Relaxed structures from a DFT study of an adlayer of N(CH3)2 on Si-terminated NiSi2(111)

They can include metastable forms and reference structures, such as a clean host or a free molecule. Learned potentials proposed many of the starting structures, and made any amorphous part.

A slab (C4H12N2Ni36Si72), relaxed in rev-vdW-DF2 with the first 54 atoms held:
126
Lattice="11.5344 0 0 -5.7672 9.9891 0 0 0 27.5" pbc="T T F"
Si 0 2.22 6
Si 3.845 2.22 6
Si 7.69 2.22 6
Si -1.922 5.55 6
Si 1.922 5.55 6
Si 5.767 5.55 6
Si -3.845 8.879 6
Si 0 8.879 6
Si 3.845 8.879 6
Ni 1.922 1.11 6.785
Ni 5.767 1.11 6.785
Ni 9.612 1.11 6.785
Ni 0 4.44 6.785
Ni 3.845 4.44 6.785
Ni 7.69 4.44 6.785
Ni -1.922 7.769 6.785
Ni 1.922 7.769 6.785
Ni 5.767 7.769 6.785
Si 0 0 7.57
Si 3.845 0 7.57
Si 7.69 0 7.57
Si -1.922 3.33 7.57
Si 1.922 3.33 7.57
Si 5.767 3.33 7.57
Si -3.845 6.659 7.57
Si 0 6.659 7.57
Si 3.845 6.659 7.57
Si 1.922 1.11 9.139
Si 5.767 1.11 9.139
Si 9.612 1.11 9.139
Si 0 4.44 9.139
Si 3.845 4.44 9.139
Si 7.69 4.44 9.139
Si -1.922 7.769 9.139
Si 1.922 7.769 9.139
Si 5.767 7.769 9.139
Ni 0 0 9.924
Ni 3.845 0 9.924
Ni 7.69 0 9.924
Ni -1.922 3.33 9.924
Ni 1.922 3.33 9.924
Ni 5.767 3.33 9.924
Ni -3.845 6.659 9.924
Ni 0 6.659 9.924
Ni 3.845 6.659 9.924
Si 0 2.22 10.709
Si 3.845 2.22 10.709
Si 7.69 2.22 10.709
Si -1.922 5.55 10.709
Si 1.922 5.55 10.709
Si 5.767 5.55 10.709
Si -3.845 8.879 10.709
Si 0 8.879 10.709
Si 3.845 8.879 10.709
Si -1.89 3.31 12.273
Si 1.956 3.312 12.271
Si 5.801 3.313 12.28
Si -3.813 6.64 12.277
Si 0.034 6.643 12.271
Si 3.88 6.643 12.276
Si -5.736 9.971 12.277
Si -1.887 9.973 12.279
Si 1.957 9.973 12.28
Ni 0.036 2.205 13.059
Ni 3.878 2.203 13.059
Ni 7.729 2.204 13.055
Ni -1.882 5.528 13.055
Ni 1.958 5.531 13.059
Ni 5.801 5.531 13.062
Ni -3.811 8.861 13.053
Ni 0.038 8.858 13.059
Ni 3.878 8.859 13.06
Si 5.809 1.093 13.843
Si 9.646 1.088 13.849
Si 7.724 4.418 13.848
Si -1.882 7.75 13.847
Si 1.961 1.092 13.851
Si 0.039 4.42 13.855
Si 3.885 4.418 13.852
Si 5.805 7.749 13.852
Si 1.959 7.753 13.855
Si 0.056 2.192 15.44
Si -1.862 5.511 15.434
Si 1.976 5.526 15.438
Si -3.779 8.853 15.433
Si 3.901 2.195 15.467
Si 7.75 2.184 15.476
Si 5.819 5.513 15.468
Si 3.905 8.843 15.463
Si 0.062 8.858 15.464
Ni 5.817 1.084 16.109
Ni 9.676 1.076 16.143
Ni 3.892 4.416 16.134
Ni 7.747 4.409 16.141
Ni -1.863 7.731 16.145
Ni 1.979 7.746 16.145
Ni 1.972 1.077 16.155
Ni 0.057 4.406 16.166
Ni 5.834 7.74 16.155
Si -1.879 3.296 16.892
Si 1.988 3.306 16.88
Si -3.78 6.631 16.855
Si 0.068 6.63 16.873
Si 3.894 6.627 16.902
Si -5.713 9.959 16.873
Si -1.849 9.967 16.884
Si 5.857 3.285 17.001
Si 2.001 9.988 17.004
N 5.753 3.335 18.74
H 0.113 8.886 18.728
N 1.929 9.97 18.736
H 4.334 1.775 18.856
H 7.216 4.823 19.046
H 9.439 1.115 19.071
C 4.671 2.651 19.43
C 0.866 9.268 19.432
C 6.333 4.401 19.544
C 8.636 0.627 19.636
H 3.797 3.316 19.59
H 5.607 5.219 19.726
H 1.264 8.409 20.006
H 0.351 9.946 20.138
H 8.122 1.394 20.247
H 3.322 9.878 20.325
H 5.019 2.301 20.418
H 6.645 4.001 20.525

A slab (C6H18N3Ni36Si72), relaxed in rev-vdW-DF2 with the first 54 atoms held:
135
Lattice="11.5344 0 0 -5.7672 9.9891 0 0 0 27.5" pbc="T T F"
Si 0 2.22 6
Si 3.845 2.22 6
Si 7.69 2.22 6
Si -1.922 5.55 6
Si 1.922 5.55 6
Si 5.767 5.55 6
Si -3.845 8.879 6
Si 0 8.879 6
Si 3.845 8.879 6
Ni 1.922 1.11 6.785
Ni 5.767 1.11 6.785
Ni 9.612 1.11 6.785
Ni 0 4.44 6.785
Ni 3.845 4.44 6.785
Ni 7.69 4.44 6.785
Ni -1.922 7.769 6.785
Ni 1.922 7.769 6.785
Ni 5.767 7.769 6.785
Si 0 0 7.57
Si 3.845 0 7.57
Si 7.69 0 7.57
Si -1.922 3.33 7.57
Si 1.922 3.33 7.57
Si 5.767 3.33 7.57
Si -3.845 6.659 7.57
Si 0 6.659 7.57
Si 3.845 6.659 7.57
Si 1.922 1.11 9.139
Si 5.767 1.11 9.139
Si 9.612 1.11 9.139
Si 0 4.44 9.139
Si 3.845 4.44 9.139
Si 7.69 4.44 9.139
Si -1.922 7.769 9.139
Si 1.922 7.769 9.139
Si 5.767 7.769 9.139
Ni 0 0 9.924
Ni 3.845 0 9.924
Ni 7.69 0 9.924
Ni -1.922 3.33 9.924
Ni 1.922 3.33 9.924
Ni 5.767 3.33 9.924
Ni -3.845 6.659 9.924
Ni 0 6.659 9.924
Ni 3.845 6.659 9.924
Si 0 2.22 10.709
Si 3.845 2.22 10.709
Si 7.69 2.22 10.709
Si -1.922 5.55 10.709
Si 1.922 5.55 10.709
Si 5.767 5.55 10.709
Si -3.845 8.879 10.709
Si 0 8.879 10.709
Si 3.845 8.879 10.709
Si -1.892 3.31 12.276
Si 1.95 3.312 12.279
Si 5.798 3.313 12.283
Si -3.814 6.638 12.275
Si 0.03 6.642 12.283
Si 3.876 6.645 12.28
Si -5.736 9.972 12.282
Si -1.887 9.971 12.277
Si 1.956 9.972 12.279
Ni 3.876 2.199 13.047
Ni -1.894 5.525 13.048
Ni 1.953 5.532 13.05
Ni -3.806 8.855 13.04
Ni 0.03 2.204 13.054
Ni 7.724 2.2 13.051
Ni 5.802 5.535 13.054
Ni 0.036 8.864 13.055
Ni 3.879 8.862 13.058
Si 3.88 4.42 13.849
Si 1.952 1.087 13.85
Si 5.801 1.096 13.863
Si 9.648 1.092 13.866
Si 0.032 4.425 13.863
Si 7.717 4.418 13.866
Si -1.882 7.746 13.854
Si 1.956 7.751 13.862
Si 5.804 7.755 13.863
Si -3.777 8.838 15.438
Si 0.047 2.192 15.468
Si 3.896 2.193 15.454
Si 7.741 2.19 15.461
Si -1.884 5.507 15.455
Si 1.963 5.535 15.46
Si 5.814 5.522 15.469
Si 0.065 8.852 15.47
Si 3.913 8.864 15.477
Ni 1.966 1.069 16.129
Ni 5.812 1.089 16.145
Ni 9.659 1.094 16.141
Ni 0.045 4.418 16.145
Ni 3.886 4.414 16.115
Ni -1.852 7.729 16.137
Ni 5.833 7.748 16.145
Ni 1.989 7.754 16.132
Ni 7.727 4.409 16.152
Si -1.881 3.31 16.934
Si 1.98 3.301 16.876
Si -3.781 6.646 16.906
Si 3.894 6.623 16.905
Si -1.888 9.957 16.878
Si 1.972 9.973 16.931
Si 5.833 3.291 17.016
Si 0.034 6.616 17.014
Si -5.685 9.95 17.017
N 11.487 0.034 18.756
N 5.686 3.366 18.754
N 0.176 6.7 18.753
H 4.565 1.587 18.932
H 4.605 8.243 18.947
H 1.136 1.763 18.99
H 1.158 4.848 18.973
H 6.856 5.103 19.002
H -0.877 8.516 18.959
C 0.325 1.225 19.502
C 4.726 2.538 19.463
C 6.04 4.561 19.502
C 1.07 5.818 19.484
C -0.102 7.93 19.476
C 4.768 9.194 19.476
H -0.531 1.922 19.622
H 3.742 3.044 19.567
H 5.176 5.252 19.604
H 2.088 6.25 19.58
H 0.804 8.565 19.574
H 3.784 9.697 19.589
H 0.677 0.94 20.509
H 5.102 2.31 20.476
H 6.378 4.282 20.515
H 0.674 5.643 20.5
H -0.466 7.693 20.491
H 5.156 8.967 20.485

A slab (C6H18N3Ni36Si72), relaxed in rev-vdW-DF2 with the first 54 atoms held:
135
Lattice="11.5344 0 0 -5.7672 9.9891 0 0 0 27.5" pbc="T T F"
Si 0 2.22 6
Si 3.845 2.22 6
Si 7.69 2.22 6
Si -1.922 5.55 6
Si 1.922 5.55 6
Si 5.767 5.55 6
Si -3.845 8.879 6
Si 0 8.879 6
Si 3.845 8.879 6
Ni 1.922 1.11 6.785
Ni 5.767 1.11 6.785
Ni 9.612 1.11 6.785
Ni 0 4.44 6.785
Ni 3.845 4.44 6.785
Ni 7.69 4.44 6.785
Ni -1.922 7.769 6.785
Ni 1.922 7.769 6.785
Ni 5.767 7.769 6.785
Si 0 0 7.57
Si 3.845 0 7.57
Si 7.69 0 7.57
Si -1.922 3.33 7.57
Si 1.922 3.33 7.57
Si 5.767 3.33 7.57
Si -3.845 6.659 7.57
Si 0 6.659 7.57
Si 3.845 6.659 7.57
Si 1.922 1.11 9.139
Si 5.767 1.11 9.139
Si 9.612 1.11 9.139
Si 0 4.44 9.139
Si 3.845 4.44 9.139
Si 7.69 4.44 9.139
Si -1.922 7.769 9.139
Si 1.922 7.769 9.139
Si 5.767 7.769 9.139
Ni 0 0 9.924
Ni 3.845 0 9.924
Ni 7.69 0 9.924
Ni -1.922 3.33 9.924
Ni 1.922 3.33 9.924
Ni 5.767 3.33 9.924
Ni -3.845 6.659 9.924
Ni 0 6.659 9.924
Ni 3.845 6.659 9.924
Si 0 2.22 10.709
Si 3.845 2.22 10.709
Si 7.69 2.22 10.709
Si -1.922 5.55 10.709
Si 1.922 5.55 10.709
Si 5.767 5.55 10.709
Si -3.845 8.879 10.709
Si 0 8.879 10.709
Si 3.845 8.879 10.709
Si -1.892 3.312 12.281
Si 1.95 3.308 12.278
Si 5.796 3.311 12.283
Si -3.809 6.641 12.277
Si 0.032 6.643 12.282
Si 3.876 6.643 12.277
Si -5.735 9.971 12.283
Si -1.891 9.971 12.274
Si 1.951 9.976 12.277
Ni 3.872 2.194 13.048
Ni 1.958 5.527 13.047
Ni 5.803 5.534 13.047
Ni -3.804 8.857 13.048
Ni 0.031 8.868 13.048
Ni 3.874 8.862 13.047
Ni 0.032 2.2 13.057
Ni 7.721 2.203 13.059
Ni -1.887 5.53 13.057
Si 3.884 4.416 13.85
Si 5.802 7.756 13.85
Si 1.952 1.085 13.866
Si 5.799 1.097 13.867
Si 9.645 1.09 13.862
Si 0.037 4.42 13.862
Si 7.723 4.421 13.861
Si -1.881 7.749 13.866
Si 1.951 7.747 13.85
Si 0.045 2.171 15.475
Si 3.881 2.179 15.455
Si 7.731 2.205 15.477
Si -1.849 5.521 15.475
Si 1.972 5.511 15.452
Si 5.83 5.52 15.453
Si -3.775 8.84 15.455
Si 0.053 8.868 15.455
Si 3.893 8.857 15.453
Ni 9.644 1.08 16.133
Ni 0.064 4.392 16.132
Ni 3.91 4.403 16.129
Ni 7.754 4.427 16.132
Ni 1.964 7.731 16.129
Ni 5.82 7.753 16.129
Ni 1.968 1.064 16.152
Ni 5.81 1.094 16.154
Ni -1.852 7.741 16.154
Si 3.896 6.631 16.847
Si -1.87 3.302 16.928
Si 1.989 3.302 16.907
Si -3.804 6.642 16.906
Si 1.967 9.945 16.906
Si -1.872 9.96 16.935
Si 5.795 3.296 17.014
Si 0.06 6.654 17.015
Si -5.699 9.941 17.015
N 11.459 0.023 18.754
N 5.931 3.389 18.752
N 0.07 6.493 18.754
H 2.169 6.526 18.95
H 6.981 1.573 18.973
H 0.991 1.829 18.978
H 4.815 5.164 18.959
H -2.025 6.543 18.986
H 4.706 8.161 18.961
C 0.209 1.245 19.488
C 6.857 2.539 19.484
C 5.61 4.607 19.476
C -1.133 6.145 19.492
C 1.282 6.137 19.473
C 4.795 9.127 19.479
H -0.691 1.888 19.586
H 7.859 3.01 19.582
H -1.253 5.045 19.59
H 1.396 5.036 19.572
H 6.492 5.276 19.573
H 3.777 9.56 19.579
H 0.568 0.998 20.502
H 6.467 2.348 20.499
H 5.256 4.357 20.491
H -1.088 6.578 20.506
H 1.257 6.572 20.487
H 5.191 8.943 20.493

A slab (C6H18N3Ni36Si72), relaxed in rev-vdW-DF2 with the first 54 atoms held:
135
Lattice="11.5344 0 0 -5.7672 9.9891 0 0 0 27.5" pbc="T T F"
Si 0 2.22 6
Si 3.845 2.22 6
Si 7.69 2.22 6
Si -1.922 5.55 6
Si 1.922 5.55 6
Si 5.767 5.55 6
Si -3.845 8.879 6
Si 0 8.879 6
Si 3.845 8.879 6
Ni 1.922 1.11 6.785
Ni 5.767 1.11 6.785
Ni 9.612 1.11 6.785
Ni 0 4.44 6.785
Ni 3.845 4.44 6.785
Ni 7.69 4.44 6.785
Ni -1.922 7.769 6.785
Ni 1.922 7.769 6.785
Ni 5.767 7.769 6.785
Si 0 0 7.57
Si 3.845 0 7.57
Si 7.69 0 7.57
Si -1.922 3.33 7.57
Si 1.922 3.33 7.57
Si 5.767 3.33 7.57
Si -3.845 6.659 7.57
Si 0 6.659 7.57
Si 3.845 6.659 7.57
Si 1.922 1.11 9.139
Si 5.767 1.11 9.139
Si 9.612 1.11 9.139
Si 0 4.44 9.139
Si 3.845 4.44 9.139
Si 7.69 4.44 9.139
Si -1.922 7.769 9.139
Si 1.922 7.769 9.139
Si 5.767 7.769 9.139
Ni 0 0 9.924
Ni 3.845 0 9.924
Ni 7.69 0 9.924
Ni -1.922 3.33 9.924
Ni 1.922 3.33 9.924
Ni 5.767 3.33 9.924
Ni -3.845 6.659 9.924
Ni 0 6.659 9.924
Ni 3.845 6.659 9.924
Si 0 2.22 10.709
Si 3.845 2.22 10.709
Si 7.69 2.22 10.709
Si -1.922 5.55 10.709
Si 1.922 5.55 10.709
Si 5.767 5.55 10.709
Si -3.845 8.879 10.709
Si 0 8.879 10.709
Si 3.845 8.879 10.709
Si -1.891 3.312 12.282
Si 1.956 3.313 12.279
Si 5.8 3.31 12.276
Si -3.813 6.638 12.275
Si 0.03 6.644 12.28
Si 3.877 6.643 12.282
Si -5.74 9.97 12.276
Si -1.892 9.973 12.283
Si 1.951 9.971 12.279
Ni 0.035 2.198 13.047
Ni 1.957 5.533 13.05
Ni 5.806 5.525 13.048
Ni -3.817 8.855 13.04
Ni 3.881 2.206 13.054
Ni 7.721 2.199 13.05
Ni -1.891 5.534 13.054
Ni 0.031 8.861 13.059
Ni 3.874 8.864 13.054
Si 0.033 4.42 13.849
Si 1.962 1.087 13.85
Si 5.799 1.092 13.866
Si 9.647 1.096 13.863
Si 3.882 4.426 13.862
Si 7.729 4.418 13.866
Si 5.795 7.746 13.853
Si -1.891 7.755 13.863
Si 1.957 7.752 13.862
Si -3.806 8.839 15.438
Si 0.056 2.193 15.453
Si 3.905 2.193 15.469
Si 7.745 2.19 15.46
Si -1.862 5.521 15.469
Si 1.989 5.536 15.46
Si 5.835 5.507 15.455
Si 0.039 8.864 15.477
Si 3.887 8.852 15.469
Ni 1.985 1.07 16.129
Ni 5.826 1.094 16.141
Ni 9.674 1.089 16.145
Ni 0.065 4.413 16.116
Ni 3.906 4.419 16.145
Ni -1.882 7.747 16.145
Ni 5.803 7.729 16.136
Ni 1.962 7.755 16.133
Ni 7.758 4.409 16.154
Si 1.968 3.302 16.875
Si 5.828 3.31 16.935
Si -3.807 6.646 16.904
Si 0.054 6.623 16.903
Si -5.699 9.956 16.878
Si 1.976 9.974 16.93
Si -1.884 3.289 17.017
Si 3.915 6.618 17.015
Si -1.9 9.948 17.015
N 3.993 0.035 18.755
N -1.738 3.367 18.755
N 3.77 6.7 18.753
H -0.653 1.568 18.943
H 2.851 1.793 18.976
H 2.741 4.872 18.961
H -2.868 5.132 18.991
H -0.695 8.223 18.956
H 4.876 8.482 18.976
C 3.648 1.239 19.493
C -0.794 2.524 19.469
C -2.066 4.574 19.495
C 2.852 5.837 19.477
C 4.079 7.918 19.485
C -0.84 9.18 19.48
H 4.521 1.915 19.611
H 0.199 3.012 19.57
H -1.186 5.245 19.595
H 1.843 6.293 19.572
H 3.193 8.58 19.579
H 0.152 9.664 19.593
H 3.286 0.968 20.501
H -1.175 2.309 20.483
H -2.412 4.31 20.509
H 3.24 5.647 20.493
H 4.429 7.664 20.501
H -1.235 8.965 20.489

A slab (C6H18N3Ni36Si72), relaxed in rev-vdW-DF2 with the first 54 atoms held:
135
Lattice="11.5344 0 0 -5.7672 9.9891 0 0 0 27.5" pbc="T T F"
Si 0 2.22 6
Si 3.845 2.22 6
Si 7.69 2.22 6
Si -1.922 5.55 6
Si 1.922 5.55 6
Si 5.767 5.55 6
Si -3.845 8.879 6
Si 0 8.879 6
Si 3.845 8.879 6
Ni 1.922 1.11 6.785
Ni 5.767 1.11 6.785
Ni 9.612 1.11 6.785
Ni 0 4.44 6.785
Ni 3.845 4.44 6.785
Ni 7.69 4.44 6.785
Ni -1.922 7.769 6.785
Ni 1.922 7.769 6.785
Ni 5.767 7.769 6.785
Si 0 0 7.57
Si 3.845 0 7.57
Si 7.69 0 7.57
Si -1.922 3.33 7.57
Si 1.922 3.33 7.57
Si 5.767 3.33 7.57
Si -3.845 6.659 7.57
Si 0 6.659 7.57
Si 3.845 6.659 7.57
Si 1.922 1.11 9.139
Si 5.767 1.11 9.139
Si 9.612 1.11 9.139
Si 0 4.44 9.139
Si 3.845 4.44 9.139
Si 7.69 4.44 9.139
Si -1.922 7.769 9.139
Si 1.922 7.769 9.139
Si 5.767 7.769 9.139
Ni 0 0 9.924
Ni 3.845 0 9.924
Ni 7.69 0 9.924
Ni -1.922 3.33 9.924
Ni 1.922 3.33 9.924
Ni 5.767 3.33 9.924
Ni -3.845 6.659 9.924
Ni 0 6.659 9.924
Ni 3.845 6.659 9.924
Si 0 2.22 10.709
Si 3.845 2.22 10.709
Si 7.69 2.22 10.709
Si -1.922 5.55 10.709
Si 1.922 5.55 10.709
Si 5.767 5.55 10.709
Si -3.845 8.879 10.709
Si 0 8.879 10.709
Si 3.845 8.879 10.709
Si -1.89 3.316 12.278
Si 1.954 3.312 12.274
Si 5.798 3.311 12.282
Si -3.814 6.642 12.281
Si 0.031 6.641 12.282
Si 3.879 6.638 12.277
Si -5.737 9.973 12.283
Si -1.896 9.971 12.277
Si 1.952 9.97 12.277
Ni 0.035 2.209 13.048
Ni 3.871 2.199 13.048
Ni 7.726 2.201 13.047
Ni 1.962 5.525 13.048
Ni 0.029 8.862 13.047
Ni 3.876 8.856 13.047
Ni -1.889 5.532 13.057
Ni 5.801 5.529 13.057
Ni -3.814 8.861 13.058
Si 1.951 7.746 13.85
Si 1.95 1.09 13.866
Si 5.801 1.096 13.85
Si 9.652 1.088 13.85
Si 0.036 4.427 13.866
Si 3.883 4.415 13.866
Si 7.725 4.418 13.862
Si 5.8 7.75 13.861
Si -1.888 7.751 13.861
Si 0.053 2.209 15.455
Si 3.881 2.18 15.454
Si 7.748 2.197 15.452
Si -1.858 5.535 15.475
Si 1.991 5.509 15.455
Si 5.828 5.5 15.476
Si 0.043 8.849 15.453
Si 3.901 8.84 15.454
Si -3.812 8.851 15.476
Ni 5.821 1.093 16.129
Ni 9.676 1.072 16.13
Ni 7.763 4.409 16.133
Ni 1.963 7.732 16.129
Ni 5.81 7.721 16.132
Ni -1.881 7.757 16.133
Ni 1.958 1.082 16.153
Ni 0.062 4.424 16.152
Ni 3.905 4.394 16.154
Si 1.973 9.96 16.847
Si -1.866 3.287 16.907
Si 1.972 3.301 16.935
Si -3.795 6.629 16.928
Si 3.88 6.633 16.906
Si -1.862 9.973 16.905
Si 5.802 3.28 17.015
Si 0.075 6.625 17.015
Si -5.722 9.983 17.014
N 5.946 3.353 18.754
N -0.062 6.716 18.753
N 5.8 9.821 18.753
H 3.702 9.859 18.95
H 6.949 1.51 18.955
H -1.088 4.887 18.98
H 4.873 5.154 18.98
H 1.041 8.5 18.957
H -3.639 9.865 18.983
C 6.851 2.474 19.476
C 5.656 4.573 19.489
C -0.976 5.857 19.488
C 0.251 7.938 19.477
C -4.532 9.47 19.489
C 4.588 9.467 19.472
H 7.865 2.916 19.577
H 6.555 5.217 19.588
H -1.984 6.313 19.584
H -4.415 8.37 19.587
H 4.471 8.367 19.57
H -0.635 8.6 19.575
H 6.457 2.284 20.49
H 5.298 4.323 20.503
H -0.583 5.673 20.503
H 0.609 7.69 20.491
H -4.575 9.902 20.504
H 4.614 9.901 20.487

A slab (C8H24N4Ni36Si72), relaxed in rev-vdW-DF2 with the first 54 atoms held:
144
Lattice="11.5344 0 0 -5.7672 9.9891 0 0 0 27.5" pbc="T T F"
Si 0 2.22 6
Si 3.845 2.22 6
Si 7.69 2.22 6
Si -1.922 5.55 6
Si 1.922 5.55 6
Si 5.767 5.55 6
Si -3.845 8.879 6
Si 0 8.879 6
Si 3.845 8.879 6
Ni 1.922 1.11 6.785
Ni 5.767 1.11 6.785
Ni 9.612 1.11 6.785
Ni 0 4.44 6.785
Ni 3.845 4.44 6.785
Ni 7.69 4.44 6.785
Ni -1.922 7.769 6.785
Ni 1.922 7.769 6.785
Ni 5.767 7.769 6.785
Si 0 0 7.57
Si 3.845 0 7.57
Si 7.69 0 7.57
Si -1.922 3.33 7.57
Si 1.922 3.33 7.57
Si 5.767 3.33 7.57
Si -3.845 6.659 7.57
Si 0 6.659 7.57
Si 3.845 6.659 7.57
Si 1.922 1.11 9.139
Si 5.767 1.11 9.139
Si 9.612 1.11 9.139
Si 0 4.44 9.139
Si 3.845 4.44 9.139
Si 7.69 4.44 9.139
Si -1.922 7.769 9.139
Si 1.922 7.769 9.139
Si 5.767 7.769 9.139
Ni 0 0 9.924
Ni 3.845 0 9.924
Ni 7.69 0 9.924
Ni -1.922 3.33 9.924
Ni 1.922 3.33 9.924
Ni 5.767 3.33 9.924
Ni -3.845 6.659 9.924
Ni 0 6.659 9.924
Ni 3.845 6.659 9.924
Si 0 2.22 10.709
Si 3.845 2.22 10.709
Si 7.69 2.22 10.709
Si -1.922 5.55 10.709
Si 1.922 5.55 10.709
Si 5.767 5.55 10.709
Si -3.845 8.879 10.709
Si 0 8.879 10.709
Si 3.845 8.879 10.709
Si -1.894 3.311 12.278
Si 1.952 3.309 12.282
Si 5.793 3.309 12.286
Si -3.81 6.644 12.281
Si 0.033 6.648 12.284
Si 3.875 6.642 12.277
Si -5.735 9.97 12.285
Si -1.891 9.973 12.287
Si 1.95 9.973 12.28
Ni 0.03 2.202 13.047
Ni 3.871 2.198 13.049
Ni -1.887 5.532 13.042
Ni 1.957 5.53 13.045
Ni 5.8 5.534 13.044
Ni 3.875 8.859 13.044
Ni 7.718 2.199 13.053
Ni -3.806 8.859 13.053
Ni 0.033 8.87 13.051
Si 7.726 4.422 13.843
Si 1.952 1.087 13.863
Si 5.79 1.097 13.883
Si 9.645 1.087 13.855
Si 0.034 4.422 13.854
Si 3.883 4.415 13.858
Si 1.951 7.748 13.854
Si -1.879 7.752 13.865
Si 5.802 7.757 13.855
Si 1.982 5.505 15.45
Si 5.838 5.515 15.447
Si 0.039 2.182 15.464
Si 3.881 2.172 15.501
Si 7.726 2.192 15.465
Si -1.842 5.531 15.454
Si -3.779 8.849 15.493
Si 0.057 8.857 15.487
Si 3.896 8.853 15.452
Ni 1.951 1.08 16.128
Ni 9.647 1.073 16.126
Ni 0.062 4.407 16.127
Ni 3.92 4.403 16.142
Ni 7.77 4.42 16.104
Ni -1.856 7.737 16.138
Ni 1.975 7.73 16.138
Ni 5.82 7.739 16.137
Ni 5.804 1.088 16.165
Si -1.864 3.295 16.891
Si 1.977 3.292 16.921
Si -3.782 6.632 16.898
Si 3.893 6.625 16.85
Si 1.959 9.958 16.917
Si 5.83 3.315 17.004
Si 0.083 6.645 17.026
Si -5.71 9.931 17.017
Si -1.871 9.918 17.056
N 6.058 3.482 18.731
N 11.469 0.011 18.762
H -1.811 5.578 18.811
N 0.07 6.539 18.767
N -2.01 9.955 18.79
H 7.195 1.717 18.931
H 0.488 2.046 18.868
H 4.1 2.05 18.895
H 4.826 5.172 18.974
H -2.437 7.911 19.028
H 1.886 7.552 19.088
H 5.163 7.985 19.06
C -0.093 1.3 19.433
C 7.041 2.682 19.439
C -0.917 5.713 19.44
C 3.763 1.218 19.525
H 10.407 1.686 19.546
H 8.023 3.196 19.503
C 5.674 4.672 19.466
H 6.509 5.401 19.537
C 5.049 8.964 19.547
C 1.178 6.912 19.63
C -2.453 8.842 19.608
H -0.517 4.707 19.68
H 3.965 9.168 19.675
H 2.754 1.457 19.913
H 1.725 6.019 19.997
H -3.484 9.006 19.976
H 4.452 1.15 20.388
H 0.35 1.21 20.442
H -1.235 6.191 20.384
H 6.693 2.481 20.468
H 5.372 4.399 20.494
H 0.805 7.466 20.512
H -1.786 8.725 20.484
H 5.504 8.912 20.553

A slab (C8H24N4Ni36Si72), relaxed in rev-vdW-DF2 with the first 54 atoms held:
144
Lattice="11.5344 0 0 -5.7672 9.9891 0 0 0 27.5" pbc="T T F"
Si 0 2.22 6
Si 3.845 2.22 6
Si 7.69 2.22 6
Si -1.922 5.55 6
Si 1.922 5.55 6
Si 5.767 5.55 6
Si -3.845 8.879 6
Si 0 8.879 6
Si 3.845 8.879 6
Ni 1.922 1.11 6.785
Ni 5.767 1.11 6.785
Ni 9.612 1.11 6.785
Ni 0 4.44 6.785
Ni 3.845 4.44 6.785
Ni 7.69 4.44 6.785
Ni -1.922 7.769 6.785
Ni 1.922 7.769 6.785
Ni 5.767 7.769 6.785
Si 0 0 7.57
Si 3.845 0 7.57
Si 7.69 0 7.57
Si -1.922 3.33 7.57
Si 1.922 3.33 7.57
Si 5.767 3.33 7.57
Si -3.845 6.659 7.57
Si 0 6.659 7.57
Si 3.845 6.659 7.57
Si 1.922 1.11 9.139
Si 5.767 1.11 9.139
Si 9.612 1.11 9.139
Si 0 4.44 9.139
Si 3.845 4.44 9.139
Si 7.69 4.44 9.139
Si -1.922 7.769 9.139
Si 1.922 7.769 9.139
Si 5.767 7.769 9.139
Ni 0 0 9.924
Ni 3.845 0 9.924
Ni 7.69 0 9.924
Ni -1.922 3.33 9.924
Ni 1.922 3.33 9.924
Ni 5.767 3.33 9.924
Ni -3.845 6.659 9.924
Ni 0 6.659 9.924
Ni 3.845 6.659 9.924
Si 0 2.22 10.709
Si 3.845 2.22 10.709
Si 7.69 2.22 10.709
Si -1.922 5.55 10.709
Si 1.922 5.55 10.709
Si 5.767 5.55 10.709
Si -3.845 8.879 10.709
Si 0 8.879 10.709
Si 3.845 8.879 10.709
Si -1.889 3.318 12.284
Si 1.953 3.312 12.277
Si 5.802 3.314 12.281
Si -3.813 6.643 12.287
Si 0.027 6.643 12.28
Si 3.877 6.64 12.285
Si -5.738 9.968 12.282
Si -1.897 9.969 12.286
Si 1.951 9.97 12.278
Ni 0.034 2.2 13.045
Ni 3.878 2.204 13.044
Ni 7.725 2.203 13.042
Ni 1.953 5.53 13.044
Ni -3.819 8.858 13.049
Ni 3.875 8.861 13.047
Ni -1.889 5.541 13.051
Ni 5.806 5.529 13.053
Ni 0.028 8.858 13.053
Si 5.803 1.093 13.842
Si 1.961 1.085 13.858
Si 9.646 1.093 13.854
Si 0.029 4.419 13.854
Si 3.879 4.428 13.855
Si 7.732 4.423 13.865
Si 1.955 7.747 13.855
Si 5.797 7.746 13.863
Si -1.9 7.757 13.883
Si 0.059 2.175 15.45
Si 3.916 2.185 15.447
Si 7.77 2.201 15.454
Si -1.865 5.527 15.488
Si 1.973 5.524 15.452
Si 5.832 5.519 15.493
Si -3.808 8.832 15.501
Si 3.884 8.842 15.464
Si 0.036 8.852 15.465
Ni 1.997 1.073 16.142
Ni 5.848 1.09 16.104
Ni 9.674 1.077 16.127
Ni 0.053 4.401 16.137
Ni 3.897 4.41 16.137
Ni 7.755 4.408 16.138
Ni 1.957 7.733 16.127
Ni 5.795 7.74 16.128
Ni -1.886 7.748 16.165
Si 1.97 3.295 16.85
Si 5.829 3.302 16.899
Si 0.036 6.628 16.917
Si -5.712 9.952 16.921
Si 1.981 9.955 16.891
Si -1.84 3.316 17.026
Si 3.902 6.602 17.017
Si -1.86 9.975 17.004
Si -3.794 6.589 17.056
N 4.14 0.155 18.73
H 7.8 2.252 18.812
N -1.852 3.211 18.767
N 7.603 6.624 18.79
N 3.779 6.672 18.762
H -0.487 8.381 18.927
H -3.584 8.707 18.896
H 4.341 8.704 18.869
H 2.909 1.847 18.972
H 7.17 4.582 19.027
H -0.036 4.224 19.087
H 3.23 4.659 19.06
C 8.695 2.386 19.44
C 3.756 7.961 19.433
C -0.645 9.344 19.437
C 3.755 1.344 19.466
H 4.592 2.072 19.541
C 3.12 5.639 19.546
C -3.921 7.875 19.526
H 2.723 8.351 19.545
H 0.336 9.861 19.505
C -0.742 3.582 19.629
C 7.158 5.512 19.608
H 9.094 1.379 19.679
H 2.037 5.848 19.674
H 6.606 8.117 19.917
H -0.194 2.688 19.992
H 6.128 5.679 19.977
H 8.379 2.863 20.386
H -3.23 7.805 20.388
H 4.198 7.869 20.442
H 3.449 1.07 20.492
H -1.114 4.134 20.513
H 7.826 5.392 20.483
H -0.994 9.139 20.466
H 3.574 5.585 20.553
